Relaxed structures from a DFT study of Bi on Zr's site in HfZrO4 (P21)

They can include metastable forms and reference structures, such as a clean host or a free molecule. Learned potentials proposed many of the starting structures, and made any amorphous part.

A periodic cell (BiHf16O64Zr15, charge +1), relaxed in HSE06:
96
Lattice="-0.0046 0 10.5321 10.0993 0 5.2652 -0.0023 10.1551 5.266" pbc="T T T"
O 2.169 0.685 1.927
Bi 1.195 2.508 2.443
O 2.891 3.219 3.323
O 0.185 1.297 3.829
O 5.243 1.274 3.868
O 0.173 6.352 3.858
O 0.191 3.817 4.069
O 2.854 5.817 4.545
O 2.863 0.735 4.556
O 7.924 0.73 4.563
Hf 3.876 2.522 5.134
Hf 6.23 0 5.436
Hf 1.18 5.095 5.447
O 2.192 3.285 5.972
O 7.238 3.276 5.968
O 2.19 8.359 5.97
O 4.866 1.27 6.486
O 9.926 1.282 6.469
O 4.859 6.349 6.47
O 4.87 3.809 6.684
O 2.183 0.728 7.19
O 7.22 0.724 7.189
O 2.171 5.81 7.192
O 7.213 5.795 7.185
Zr 1.177 2.546 7.728
Zr 6.242 2.555 7.736
Zr 1.182 7.637 7.733
Zr 6.234 7.616 7.733
Zr 3.872 0.002 8.067
Zr 3.863 5.085 8.064
Zr 8.897 5.104 8.079
Zr 3.9 10.149 8.085
O 2.863 3.267 8.625
O 7.934 3.265 8.609
O 2.879 8.339 8.611
O 7.925 8.334 8.607
O 0.173 1.271 9.102
O 5.235 1.28 9.127
O 0.18 6.363 9.122
O 5.224 6.353 9.121
O 0.17 3.82 9.325
O 5.241 3.814 9.315
O 0.181 8.908 9.325
O 5.239 8.891 9.322
O 2.864 0.733 9.826
O 7.931 0.735 9.824
O 2.859 5.811 9.829
O 7.904 5.815 9.827
Hf 3.9 2.532 10.344
Hf 8.902 2.554 10.382
Hf 3.871 7.618 10.36
Hf 8.917 7.619 10.366
Hf 6.234 0.002 10.707
Hf 1.164 5.104 10.681
Hf 6.215 5.084 10.702
Hf 1.195 10.141 10.717
O 2.169 3.254 11.23
O 7.22 3.279 11.239
O 2.188 8.344 11.244
O 7.241 8.361 11.246
O 9.919 1.27 11.72
O 4.848 6.356 11.75
O 9.907 6.359 11.748
O 4.852 1.274 11.752
O 4.853 3.821 11.935
O 9.909 3.816 11.947
O 4.869 8.892 11.943
O 9.916 8.899 11.935
O 7.221 0.735 12.456
O 2.156 5.779 12.453
O 7.211 5.802 12.453
Zr 6.208 2.552 12.998
Zr 1.182 7.609 13.006
Zr 6.226 7.624 12.997
Zr 3.869 5.115 13.317
Zr 8.908 5.096 13.329
Zr 8.881 10.131 13.32
O 7.901 3.27 13.87
O 2.873 8.336 13.873
O 7.923 8.333 13.874
O 5.225 6.358 14.382
O 5.185 3.816 14.584
O 0.18 8.881 14.581
O 5.237 8.894 14.591
O 7.903 5.818 15.09
Hf 8.893 2.539 15.591
Hf 3.872 7.618 15.63
Hf 8.92 7.622 15.632
Hf 1.174 10.131 15.921
Hf 6.215 5.077 15.959
O 7.244 8.364 16.511
O 9.897 6.343 17.004
O 9.923 3.811 17.224
O 4.874 8.891 17.213
O 9.927 8.883 17.216
Zr 8.908 10.153 18.58

A periodic cell (BiHf16O64Zr15, charge -1), relaxed in HSE06:
96
Lattice="-0.0046 0 10.5321 10.0993 0 5.2652 -0.0023 10.1551 5.266" pbc="T T T"
O 2.18 0.508 1.886
Bi 1.253 2.51 2.502
O 3.086 3.313 3.371
O 5.234 1.286 3.878
O 0.179 6.371 3.85
O 0.075 1.189 3.971
O 0.057 3.893 4.168
O 7.887 0.73 4.547
O 2.825 0.774 4.533
O 2.863 5.811 4.565
Hf 3.901 2.57 5.109
Hf 1.145 0.016 5.442
Hf 6.221 0.011 5.443
Hf 1.164 5.092 5.449
O 2.17 3.268 5.942
O 2.138 8.266 5.931
O 7.201 3.237 5.968
O 9.837 1.198 6.428
O 4.845 1.269 6.487
O 4.855 6.353 6.478
O 4.863 3.822 6.674
O 2.153 0.714 7.182
O 7.192 0.702 7.202
O 2.155 5.784 7.208
O 7.215 5.8 7.202
Zr 6.231 2.543 7.734
Zr 1.178 2.553 7.74
Zr 1.177 7.626 7.733
Zr 6.229 7.62 7.737
Zr 3.847 0.015 8.066
Zr 3.858 5.091 8.065
Zr 8.917 5.077 8.069
Zr 3.876 10.15 8.089
O 2.908 3.248 8.556
O 7.911 3.248 8.601
O 2.885 8.315 8.603
O 7.911 8.343 8.605
O 0.169 1.28 9.121
O 5.207 1.279 9.12
O 0.165 6.348 9.116
O 5.221 6.36 9.119
O 0.207 3.814 9.297
O 5.244 3.828 9.316
O 0.187 8.86 9.318
O 5.228 8.896 9.331
O 2.834 0.749 9.815
O 7.831 0.74 9.823
O 2.852 5.83 9.814
O 7.885 5.843 9.823
Hf 3.883 2.557 10.342
Hf 8.891 2.534 10.389
Hf 3.854 7.617 10.363
Hf 8.909 7.616 10.361
Hf 6.192 0.006 10.711
Hf 1.153 5.093 10.694
Hf 6.22 5.094 10.705
O 2.236 3.353 11.134
O 2.175 8.358 11.232
O 7.227 8.357 11.242
O 7.228 3.296 11.254
O 9.89 6.342 11.743
O 4.864 6.369 11.736
O 4.83 1.291 11.757
O 9.88 1.286 11.784
O 4.886 3.836 11.936
O 4.852 8.895 11.948
O 9.896 8.859 11.948
O 9.922 3.811 11.98
O 7.19 0.726 12.458
O 2.166 5.804 12.462
O 7.213 5.81 12.466
Zr 6.217 2.565 13.016
Zr 1.165 7.635 12.991
Zr 6.218 7.636 12.997
Zr 8.892 0.029 13.338
Zr 3.878 5.106 13.336
Zr 8.914 5.078 13.325
Zr 8.892 10.149 13.337
O 7.94 3.247 13.867
O 2.866 8.342 13.87
O 7.912 8.333 13.879
O 5.23 6.375 14.393
O 5.329 3.838 14.592
O 0.158 8.892 14.573
O 5.216 8.903 14.588
O 7.915 5.807 15.103
Hf 8.921 2.556 15.631
Hf 3.855 7.612 15.627
Hf 8.913 7.62 15.632
Hf 6.235 5.083 15.978
Hf 1.148 10.128 15.95
O 7.216 8.347 16.503
O 9.916 6.4 17.017
O 9.783 3.902 17.09
O 4.845 8.883 17.214
O 9.897 8.913 17.203

A periodic cell (BiHf16O64Zr15, net moment 1 μB), relaxed in HSE06:
96
Lattice="-0.0046 0 10.5321 10.0993 0 5.2652 -0.0023 10.1551 5.266" pbc="T T T"
O 2.171 0.591 1.906
Bi 1.226 2.504 2.465
O 3.005 3.257 3.343
O 0.126 1.246 3.908
O 5.237 1.28 3.876
O 0.171 6.366 3.855
O 0.103 3.867 4.134
O 7.905 0.731 4.558
O 2.844 0.751 4.55
O 2.854 5.812 4.555
Hf 3.885 2.546 5.127
Hf 1.166 0.003 5.447
Hf 6.223 0.007 5.44
Hf 1.165 5.097 5.45
O 2.158 8.312 5.949
O 2.173 3.275 5.953
O 7.21 3.256 5.965
O 9.876 1.239 6.448
O 4.851 1.27 6.489
O 4.852 6.352 6.475
O 4.86 3.817 6.681
O 2.163 0.721 7.187
O 7.202 0.712 7.198
O 2.157 5.798 7.203
O 7.207 5.794 7.197
Zr 1.173 2.552 7.737
Zr 6.23 2.55 7.734
Zr 1.175 7.633 7.734
Zr 6.227 7.618 7.735
Zr 3.856 0.008 8.068
Zr 3.854 5.091 8.066
Zr 8.904 5.091 8.077
Zr 3.885 10.151 8.088
O 2.884 3.257 8.587
O 7.917 3.253 8.605
O 2.878 8.327 8.607
O 7.913 8.341 8.606
O 0.167 1.278 9.113
O 5.22 1.28 9.125
O 0.167 6.359 9.12
O 5.217 6.358 9.121
O 0.182 3.82 9.31
O 5.239 3.822 9.316
O 0.179 8.887 9.323
O 5.23 8.894 9.328
O 2.846 0.739 9.82
O 7.882 0.732 9.828
O 2.851 5.819 9.825
O 7.888 5.832 9.826
Hf 3.887 2.545 10.344
Hf 8.891 2.547 10.39
Hf 3.857 7.619 10.361
Hf 8.907 7.62 10.362
Hf 6.209 0.003 10.71
Hf 1.15 5.101 10.687
Hf 6.212 5.092 10.705
O 2.195 3.303 11.17
O 7.218 3.291 11.248
O 2.176 8.35 11.238
O 7.227 8.358 11.243
O 4.848 6.365 11.746
O 9.891 6.353 11.747
O 4.838 1.284 11.755
O 9.895 1.281 11.755
O 4.865 3.832 11.935
O 4.856 8.896 11.946
O 9.901 8.881 11.941
O 9.912 3.816 11.97
O 7.201 0.733 12.458
O 2.153 5.786 12.461
O 7.204 5.806 12.461
Zr 6.206 2.561 13.008
Zr 1.167 7.624 12.999
Zr 6.219 7.633 12.998
Zr 8.896 0.015 13.327
Zr 3.872 5.115 13.326
Zr 8.905 5.089 13.33
Zr 8.883 10.142 13.33
O 7.913 3.262 13.871
O 2.867 8.336 13.869
O 7.914 8.332 13.877
O 5.222 6.369 14.389
O 5.247 3.83 14.59
O 0.166 8.89 14.576
O 5.222 8.899 14.591
O 7.904 5.814 15.099
Hf 8.903 2.552 15.613
Hf 3.859 7.616 15.63
Hf 8.912 7.625 15.634
Hf 1.158 10.131 15.936
Hf 6.221 5.081 15.97
O 7.225 8.356 16.508
O 9.901 6.375 17.013
O 9.841 3.858 17.15
O 4.856 8.889 17.216
O 9.907 8.902 17.211

A periodic cell (BiHf16O64Zr15, charge +1), relaxed in DD-RSH-CAM:
96
Lattice="-0.0046 0 10.5321 10.0993 0 5.2652 -0.0023 10.1551 5.266" pbc="T T T"
O 2.196 0.723 1.911
Bi 1.193 2.494 2.435
O 2.845 3.244 3.341
O 0.176 1.299 3.795
O 5.226 1.264 3.843
O 0.154 6.348 3.837
O 0.164 3.817 4.098
O 2.851 0.747 4.544
O 7.901 0.747 4.54
O 2.836 5.835 4.527
Hf 3.866 2.506 5.132
Hf 1.183 5.075 5.442
O 2.213 3.303 5.994
O 7.259 3.297 5.987
O 2.211 8.379 5.988
O 9.949 1.277 6.438
O 4.88 6.341 6.449
O 4.884 1.264 6.464
O 4.887 3.799 6.706
O 7.245 0.75 7.171
O 2.207 0.751 7.174
O 2.194 5.835 7.174
O 7.237 5.819 7.171
Zr 1.183 2.532 7.732
Zr 6.245 2.542 7.739
Zr 1.187 7.624 7.736
Zr 6.239 7.603 7.734
Zr 3.859 5.072 8.057
Zr 8.895 5.089 8.082
Zr 3.892 10.136 8.078
O 2.842 3.291 8.641
O 7.905 3.292 8.629
O 2.856 8.363 8.629
O 7.901 8.359 8.625
O 0.154 1.26 9.074
O 5.219 1.271 9.104
O 5.207 6.344 9.098
O 0.165 6.354 9.101
O 5.219 3.806 9.337
O 0.161 8.904 9.346
O 5.218 8.884 9.343
O 0.147 3.813 9.352
O 2.844 0.751 9.806
O 7.915 0.753 9.806
O 2.84 5.828 9.811
O 7.882 5.837 9.81
Hf 3.89 2.513 10.348
Hf 8.903 2.542 10.379
Hf 3.865 7.603 10.361
Hf 8.912 7.607 10.367
Hf 1.17 5.09 10.683
Hf 6.22 5.068 10.701
Hf 1.204 10.126 10.712
Hf 6.233 10.14 10.702
O 2.187 3.27 11.249
O 7.244 3.299 11.257
O 2.209 8.362 11.263
O 7.26 8.38 11.265
O 4.876 1.265 11.729
O 9.942 1.262 11.694
O 4.866 6.346 11.73
O 9.925 6.352 11.727
O 4.868 3.81 11.959
O 9.927 3.806 11.977
O 4.887 8.881 11.966
O 9.934 8.891 11.957
O 7.245 0.76 12.435
O 2.181 5.805 12.435
O 7.233 5.827 12.436
Zr 6.214 2.537 12.999
Zr 1.185 7.595 13.009
Zr 6.23 7.611 13.003
Zr 3.864 5.101 13.313
Zr 8.903 5.084 13.328
Zr 3.868 10.141 13.33
Zr 8.882 10.123 13.314
O 7.877 3.295 13.89
O 2.848 8.362 13.892
O 7.902 8.362 13.89
O 5.207 6.347 14.358
O 5.163 3.808 14.606
O 0.162 8.877 14.602
O 5.218 8.886 14.613
O 7.882 5.84 15.072
Hf 8.885 2.52 15.594
Hf 3.867 7.603 15.631
Hf 8.915 7.609 15.634
Hf 1.181 10.119 15.924
Hf 6.221 5.063 15.959
Hf 6.238 10.14 15.971
O 7.266 8.383 16.528
O 9.914 6.333 16.984
O 4.892 8.881 17.238
O 9.945 8.873 17.238
O 9.948 3.799 17.261
Zr 8.902 10.137 18.573

A periodic cell (BiHf16O64Zr15, charge -1), relaxed in DD-RSH-CAM:
96
Lattice="-0.0046 0 10.5321 10.0993 0 5.2652 -0.0023 10.1551 5.266" pbc="T T T"
O 2.209 0.535 1.865
Bi 1.252 2.489 2.505
O 3.061 3.341 3.393
O 0.16 6.362 3.826
O 5.216 1.278 3.854
O 0.054 1.174 3.953
O 0.038 3.888 4.187
O 2.806 0.794 4.516
O 7.87 0.753 4.531
O 2.842 5.833 4.548
Hf 3.896 2.557 5.107
Hf 1.146 0.005 5.438
Hf 1.167 5.077 5.448
O 2.156 8.284 5.949
O 2.188 3.287 5.96
O 7.219 3.256 5.984
O 9.857 1.187 6.409
O 4.864 1.261 6.464
O 4.874 6.345 6.456
O 4.877 3.81 6.696
O 2.176 0.739 7.163
O 7.215 0.726 7.185
O 2.178 5.806 7.19
O 7.238 5.824 7.185
Zr 1.179 2.538 7.744
Zr 6.234 2.529 7.735
Zr 1.179 7.61 7.737
Zr 6.233 7.606 7.739
Zr 3.844 0.002 8.062
Zr 3.855 5.077 8.062
Zr 8.912 5.061 8.066
Zr 3.874 10.135 8.087
O 2.884 3.273 8.571
O 7.885 3.273 8.617
O 2.861 8.34 8.619
O 7.888 8.368 8.622
O 0.152 1.271 9.1
O 5.188 1.272 9.095
O 0.148 6.337 9.094
O 5.203 6.352 9.095
O 0.191 3.803 9.318
O 5.225 3.82 9.337
O 0.169 8.848 9.339
O 5.208 8.888 9.353
O 2.814 0.77 9.795
O 7.808 0.761 9.806
O 2.832 5.849 9.796
O 7.865 5.863 9.807
Hf 3.879 2.543 10.341
Hf 8.886 2.517 10.388
Hf 3.849 7.603 10.364
Hf 8.905 7.603 10.364
Hf 1.156 5.079 10.693
Hf 6.225 5.078 10.705
Hf 6.224 10.153 10.706
O 2.258 3.371 11.157
O 2.193 8.381 11.248
O 7.25 3.316 11.272
O 7.247 8.378 11.259
O 4.852 1.285 11.736
O 9.908 6.334 11.722
O 4.884 6.362 11.714
O 9.898 1.278 11.764
O 4.904 3.828 11.961
O 9.94 3.803 12.003
O 4.871 8.888 11.972
O 9.914 8.851 11.972
O 7.216 0.751 12.442
O 2.19 5.831 12.445
O 7.237 5.834 12.45
Zr 6.223 2.553 13.02
Zr 1.168 7.621 12.992
Zr 6.222 7.621 12.999
Zr 8.89 0.016 13.337
Zr 3.877 5.095 13.335
Zr 8.913 5.063 13.324
Zr 8.887 10.134 13.337
O 7.921 3.271 13.886
O 2.841 8.368 13.886
O 7.887 8.356 13.896
O 5.213 6.369 14.37
O 5.311 3.826 14.613
O 0.14 8.883 14.595
O 5.197 8.897 14.61
O 7.896 5.825 15.086
Hf 8.92 2.544 15.637
Hf 3.851 7.599 15.628
Hf 8.908 7.606 15.633
Hf 1.155 10.113 15.95
Hf 6.239 5.066 15.977
Hf 6.195 10.148 15.976
O 7.236 8.368 16.52
O 9.937 6.396 16.994
O 9.797 3.896 17.11
O 4.864 8.875 17.238
O 9.915 8.907 17.227

A periodic cell (BiHf16O64Zr15, net moment 1 μB), relaxed in DD-RSH-CAM:
96
Lattice="-0.0046 0 10.5321 10.0993 0 5.2652 -0.0023 10.1551 5.266" pbc="T T T"
O 2.197 0.62 1.887
Bi 1.227 2.486 2.46
O 2.974 3.282 3.36
O 0.153 6.359 3.832
O 0.111 1.24 3.881
O 5.219 1.272 3.851
O 0.082 3.863 4.156
O 2.825 0.77 4.533
O 7.886 0.752 4.541
O 2.834 5.831 4.537
Hf 3.88 2.531 5.127
Hf 1.166 5.083 5.45
O 2.192 3.295 5.969
O 7.23 3.275 5.983
O 2.177 8.331 5.967
O 9.898 1.23 6.428
O 4.87 1.261 6.467
O 4.872 6.344 6.453
O 4.876 3.807 6.702
O 2.187 0.746 7.168
O 7.226 0.737 7.18
O 2.181 5.822 7.185
O 7.232 5.818 7.18
Zr 1.176 2.537 7.74
Zr 6.233 2.536 7.736
Zr 1.178 7.617 7.736
Zr 6.231 7.603 7.737
Zr 3.851 5.077 8.063
Zr 8.9 5.076 8.077
Zr 3.882 10.136 8.086
O 2.861 3.281 8.601
O 7.891 3.278 8.623
O 2.854 8.352 8.624
O 7.889 8.366 8.623
O 0.15 1.269 9.09
O 5.201 1.273 9.101
O 0.151 6.35 9.098
O 5.199 6.35 9.098
O 0.164 3.81 9.333
O 5.22 3.814 9.337
O 0.16 8.879 9.343
O 5.21 8.886 9.349
O 2.826 0.76 9.802
O 7.863 0.753 9.81
O 2.831 5.839 9.807
O 7.867 5.853 9.809
Hf 3.881 2.531 10.343
Hf 8.886 2.534 10.391
Hf 3.852 7.604 10.361
Hf 8.903 7.607 10.364
Hf 1.156 5.086 10.685
Hf 6.216 5.077 10.704
Hf 1.168 10.146 10.71
Hf 6.226 10.149 10.704
O 2.215 3.32 11.193
O 7.239 3.311 11.266
O 2.195 8.371 11.255
O 7.247 8.379 11.261
O 4.858 1.277 11.734
O 9.914 1.273 11.732
O 9.908 6.345 11.727
O 4.866 6.357 11.725
O 4.882 3.823 11.96
O 9.929 3.807 11.996
O 4.874 8.888 11.97
O 9.919 8.873 11.965
O 7.226 0.759 12.441
O 2.177 5.811 12.444
O 7.229 5.83 12.446
Zr 6.211 2.548 13.011
Zr 1.168 7.611 13.001
Zr 6.223 7.618 13
Zr 8.894 0.002 13.325
Zr 3.871 5.104 13.322
Zr 8.903 5.074 13.33
Zr 8.879 10.128 13.327
Zr 3.85 10.15 13.332
O 7.891 3.285 13.89
O 2.842 8.361 13.886
O 7.89 8.357 13.894
O 5.205 6.361 14.365
O 5.227 3.82 14.611
O 0.147 8.882 14.598
O 5.202 8.891 14.613
O 7.885 5.834 15.083
Hf 8.901 2.537 15.617
Hf 3.854 7.602 15.631
Hf 8.908 7.61 15.635
Hf 1.164 10.116 15.935
Hf 6.226 5.065 15.969
Hf 6.212 10.145 15.975
O 7.245 8.377 16.525
O 9.922 6.367 16.991
O 9.861 3.847 17.178
O 4.875 8.881 17.239
O 9.925 8.895 17.234
